Relaxed structures: Fm-3m Cu(111) on Im-3m V(100)

5 cells of Cu(111) on 3 of V(100), with [1-21] along [01-1]; the film is strained by +0.1% and −3.6% in the plane and +1.3% along its normal. The learned potential PET-MAD placed the film on the substrate, for up to three pairs of terminations. DFT then relaxed up to 6 Å on each side of the interface, with the rest of the substrate held and the rest of the film rigid, and the same atoms of each slab alone.

The interface (Cu30V24), relaxed in r2SCAN+rVV10:
54
Lattice="2.9789 2.9789 0 -5.9578 2.9789 0 0 0 35.84" pbc="T T F"
V -1.492 1.482 6.606
V -4.471 4.461 6.606
V -1.492 4.461 6.606
V -2.98 2.973 7.942
V -0.001 2.973 7.942
V -2.98 5.952 7.942
V -1.49 1.487 9.441
V -4.469 4.466 9.441
V -1.49 4.466 9.441
V -2.979 2.977 10.966
V 0 2.977 10.966
V -2.979 5.956 10.966
V -1.482 1.487 12.408
V -4.464 4.471 12.416
V -1.49 4.475 12.408
V 0.007 0.007 13.924
V -2.969 2.982 13.927
V 0.002 2.987 13.926
V -1.484 1.499 15.422
V 1.494 1.495 15.385
V -1.482 4.475 15.422
V -2.999 3.014 16.738
V 0.034 2.967 16.735
V -0.003 0.002 16.807
Cu -1.697 1.724 18.523
Cu -1.251 4.257 18.528
Cu 0.655 2.369 19.018
Cu -3.581 3.627 19.026
Cu -5.929 3.002 19.199
Cu -3.172 2.152 20.904
Cu -0.821 2.78 20.897
Cu 1.578 3.409 21.082
Cu -4.932 4 21.143
Cu -2.543 4.553 21.084
Cu -0.364 1.447 23.116
Cu -4.507 2.611 23.117
Cu -2.139 3.194 23.074
Cu 0.219 3.814 23.074
Cu -3.917 5.017 23.141
Cu -1.699 1.86 25.183
Cu 0.685 2.456 25.183
Cu -5.869 3.052 25.183
Cu -3.486 3.648 25.183
Cu -1.103 4.244 25.183
Cu -3.075 2.271 27.236
Cu -0.692 2.867 27.236
Cu 1.691 3.463 27.236
Cu -4.862 4.058 27.236
Cu -2.479 4.654 27.236
Cu -0.274 1.498 29.289
Cu -4.444 2.69 29.289
Cu -2.061 3.285 29.289
Cu 0.322 3.881 29.289
Cu -3.848 5.073 29.289

The strained slab of Fm-3m Cu(111) alone (Cu30), relaxed in r2SCAN+rVV10:
30
Lattice="2.9789 2.9789 0 -5.9578 2.9789 0 0 0 24" pbc="T T F"
Cu -1.831 1.743 6.813
Cu 0.552 2.339 6.812
Cu 2.935 2.935 6.813
Cu -3.619 3.531 6.812
Cu -1.236 4.127 6.813
Cu 0.984 0.991 8.881
Cu -3.186 2.183 8.881
Cu -0.803 2.778 8.881
Cu 1.58 3.374 8.881
Cu -2.591 4.566 8.881
Cu -0.366 1.436 10.949
Cu 2.017 2.032 10.949
Cu -4.537 2.628 10.949
Cu -2.153 3.223 10.949
Cu 0.23 3.819 10.949
Cu 0.069 0.07 13.027
Cu -1.719 1.858 13.027
Cu 0.664 2.453 13.027
Cu -3.506 3.645 13.027
Cu -1.123 4.241 13.027
Cu 1.075 1.077 15.08
Cu -3.095 2.268 15.08
Cu -0.712 2.864 15.08
Cu 1.671 3.46 15.08
Cu -2.499 4.652 15.08
Cu -0.294 1.496 17.133
Cu 2.09 2.091 17.133
Cu -4.464 2.687 17.133
Cu -2.081 3.283 17.133
Cu 0.302 3.879 17.133
